Relaxed point defects in Ir2MnTi (Fm-3m)

Each is one defect in a periodic cell, named by the atoms that it adds and removes. Nearby atoms may have rearranged, and its site needn't be the most stable one. Unless it was free, the lattice is the bulk crystal's, which may come from another functional.

One Mn vacancy (Ir32Mn15Ti16, net moment 73.5 μB), relaxed in r2SCAN:
63
Lattice="-6.1415 6.1415 -6.1415 6.1415 6.1415 -6.1415 6.1415 -6.1415 -6.1415" pbc="T T T"
Ir 4.604 4.604 -13.818
Mn 3.06 3.06 -12.283
Ti 6.142 3.071 -12.283
Ti 3.071 6.142 -12.283
Ir 1.509 1.509 -10.774
Ir 4.607 1.537 -10.746
Ir 7.676 1.537 -10.746
Ir 1.537 4.607 -10.746
Ir 4.604 4.604 -10.749
Ir 1.537 7.676 -10.746
Ti 0 0 -9.248
Mn 3.06 0 -9.223
Ti 6.142 0 -9.212
Mn 9.223 0 -9.223
Mn 0 3.06 -9.223
Ti 3.071 3.071 -9.212
Mn 6.142 3.082 -9.201
Ti 0 6.142 -9.212
Mn 3.082 6.142 -9.201
Mn 0 9.223 -9.223
Ir 1.537 -1.537 -7.676
Ir 4.604 -1.534 -7.679
Ir 7.679 -1.534 -7.679
Ir -1.537 1.537 -7.676
Ir 1.537 1.537 -7.676
Ir 4.604 1.534 -7.679
Ir 7.679 1.534 -7.679
Ir -1.534 4.604 -7.679
Ir 1.534 4.604 -7.679
Ir 4.633 4.633 -7.65
Ir -1.534 7.679 -7.679
Ir 1.534 7.679 -7.679
Mn 3.082 -3.082 -6.142
Ti 6.142 -3.106 -6.142
Mn 0 0 -6.142
Ti 3.071 0 -6.142
Mn 6.142 0 -6.142
Mn -3.082 3.082 -6.142
Ti 0 3.071 -6.142
Mn 3.082 3.082 -6.142
Ti 6.142 3.106 -6.142
Ti -3.106 6.142 -6.142
Mn 0 6.142 -6.142
Ti 3.106 6.142 -6.142
Ir 4.633 -4.633 -4.633
Ir 1.537 -1.537 -4.607
Ir 4.604 -1.534 -4.604
Ir -1.537 1.537 -4.607
Ir 1.537 1.537 -4.607
Ir 4.604 1.534 -4.604
Ir -4.633 4.633 -4.633
Ir -1.534 4.604 -4.604
Ir 1.534 4.604 -4.604
Ir 4.633 4.633 -4.633
Ti 3.071 -3.071 -3.071
Mn 3.06 0 -3.06
Ti -3.071 3.071 -3.071
Mn 0 3.06 -3.06
Ti 3.071 3.071 -3.071
Ti 0 0 -3.035
Ir 1.509 -1.509 -1.509
Ir -1.509 1.509 -1.509
Ir 1.509 1.509 -1.509
